Relaxed surfaces of SrCd2Br6 (R-3)

Miller indices refer to the conventional cell with roughly a = 7.2 Å, c = 18.9 Å. A slab's termination, or an adsorbate's site, needn't be the most stable one. Unless it was free, the lattice is the bulk crystal's, which may come from another functional.

A (0001) slab (12 Br, 4 Cd and 2 Sr atoms), relaxed in r2SCAN+rVV10:
18
Lattice="7.165 0 0 -3.5825 6.2051 0 0 0 24.8682" pbc="T T F"
Br 2.582 0.008 7.66
Br 5.868 2.232 7.66
Br 2.298 3.965 7.66
Cd 0 4.137 9.235
Sr 0 0 9.256
Cd 3.583 2.068 9.274
Br 1.282 2.241 10.847
Br -2.282 3.975 10.847
Br 1.001 6.194 10.847
Br 2.282 0.162 14.021
Br 5.883 1.896 14.021
Br 2.582 4.147 14.021
Cd 0 0 15.633
Cd 3.583 2.068 15.594
Sr 0 4.137 15.612
Br 4.867 0.171 17.208
Br 1.297 1.905 17.208
Br 4.583 4.129 17.208

A (10-17) slab (30 Br, 10 Cd and 5 Sr atoms), relaxed in r2SCAN+rVV10:
45
Lattice="7.165 0 0 -3.5825 15.774 0 0 0 29.9707" pbc="T T F"
Br -2.014 13.86 7.983
Br 4.678 0.756 8.58
Cd 0.026 14.191 9.45
Br 1.289 2.552 9.469
Sr 3.603 15.532 10.006
Br 4.895 4.304 10.103
Br 2.047 12.949 10.35
Cd 3.605 1.982 10.899
Br 0.981 6.323 10.986
Cd 0.019 3.767 11.636
Br -1.044 15.277 11.692
Br 4.898 8.448 11.886
Br 5.92 1.389 12.326
Sr 3.598 5.764 12.411
Br 1.279 9.969 12.624
Br 2.313 3.108 13.087
Cd -0.001 7.578 13.298
Br -2.587 12.055 13.523
Br -1.021 5.062 13.908
Cd 3.582 9.503 14.119
Br 1.309 14.075 14.458
Br 2.312 7.105 14.794
Sr 0 11.391 14.985
Br -2.312 15.677 15.177
Br -1.309 8.707 15.512
Cd 3.583 13.279 15.852
Br 4.603 1.946 16.062
Br 2.587 10.727 16.448
Cd 0.001 15.204 16.673
Br 1.27 3.9 16.884
Br -1.279 12.813 17.347
Sr -0.016 1.244 17.559
Br 4.827 5.619 17.645
Br 2.267 14.334 18.084
Cd 3.564 3.241 18.335
Br 1.044 7.505 18.279
Br 2.601 0.685 18.985
Cd -0.022 5.026 19.072
Br -2.047 9.833 19.621
Br 5.853 2.704 19.867
Sr 3.562 7.25 19.965
Br 2.294 4.456 20.502
Cd -0.026 8.591 20.521
Br -1.096 6.252 21.391
Br 2.014 8.922 21.988

A (01-15) slab (24 Br, 8 Cd and 4 Sr atoms), relaxed in r2SCAN+rVV10:
36
Lattice="7.165 0 0 3.5825 12.089 0 0 0 30.0828" pbc="T T F"
Br 5.576 11.298 7.888
Br 9.666 8.742 8.854
Cd 3.556 11.191 9.417
Br 5.894 7.077 9.986
Br 5.095 0.453 10.073
Sr 7.143 9.926 10.106
Br 2.293 5.426 10.909
Cd 3.573 7.845 11.312
Br 4.64 10.404 11.769
Br 6.167 3.612 12.032
Cd 7.159 6.216 12.318
Br 8.43 8.665 12.634
Br 2.287 1.64 13.232
Sr 3.586 4.367 13.442
Br 4.861 7.093 13.657
Br 5.846 0.211 14.12
Cd 7.161 2.657 14.463
Br 8.163 5.242 14.752
Br 6.167 10.373 15.331
Cd 3.586 0.868 15.619
Br 4.901 3.315 15.963
Br 9.469 8.522 16.426
Sr 3.579 11.248 16.641
Br 1.295 1.886 16.851
Br 5.9 6.95 17.449
Cd 7.171 9.399 17.765
Br 8.163 12.003 18.051
Br 2.525 5.211 18.314
Cd 3.592 7.77 18.771
Br 4.872 10.189 19.174
Br 5.653 3.073 20.01
Sr 7.187 5.689 19.977
Br 8.436 8.538 20.097
Cd 3.609 4.424 20.665
Br 4.664 6.873 21.228
Br 1.589 4.317 22.195

A (10-14) slab (18 Br, 6 Cd and 3 Sr atoms), relaxed in r2SCAN+rVV10:
27
Lattice="7.165 0 0 0 10.375 0 0 0 28.1462" pbc="T T F"
Br 1.57 9.052 7.813
Br 4.653 1.119 9.057
Cd 3.6 9.003 9.331
Br 5.631 7.594 9.902
Sr 0.015 10.193 10.17
Br 1.278 2.66 10.371
Br 4.867 4.162 11.455
Cd 3.584 1.716 11.615
Br 2.514 9.5 11.766
Br 5.917 0.799 12.824
Cd 0.001 3.291 12.776
Br 0.995 5.919 12.805
Br 2.265 2.24 14.014
Sr 3.583 4.948 14.073
Br 4.9 7.657 14.132
Br 6.17 3.977 15.342
Br 1.248 9.097 15.323
Cd 7.164 6.606 15.37
Br 4.651 0.396 16.38
Cd 3.581 8.181 16.531
Br 2.298 5.734 16.691
Br 5.887 7.236 17.775
Sr 7.15 10.079 17.976
Br 1.534 2.302 18.245
Cd 3.565 0.893 18.815
Br 2.512 8.777 19.089
Br 5.595 0.844 20.333

A (0001) slab (18 Br, 6 Cd and 3 Sr atoms), relaxed in r2SCAN+rVV10 with the first 9 atoms held:
27
Lattice="7.165 0 0 -3.5825 6.2051 0 0 0 31.1284" pbc="T T F"
Br 2.281 0.151 13.96
Br 5.894 1.9 13.96
Br 2.573 4.154 13.96
Cd 3.583 2.068 15.536
Cd 0 0 15.593
Sr 0 4.137 15.564
Br 4.854 0.169 17.168
Br 1.302 1.917 17.168
Br 4.592 4.119 17.168
Br 2.582 0.008 7.66
Br 5.868 2.232 7.66
Br 2.298 3.965 7.66
Cd 0 4.137 9.235
Sr 0 0 9.256
Cd 3.583 2.068 9.274
Br 1.282 2.241 10.847
Br -2.282 3.975 10.847
Br 1.001 6.194 10.847
Br -1.001 2.079 20.281
Br 2.282 4.299 20.281
Br -1.282 6.032 20.281
Cd 0 0 21.854
Sr 3.583 2.068 21.873
Cd 0 4.137 21.894
Br 1.001 2.061 23.469
Br -2.298 4.308 23.469
Br 1.297 6.041 23.469
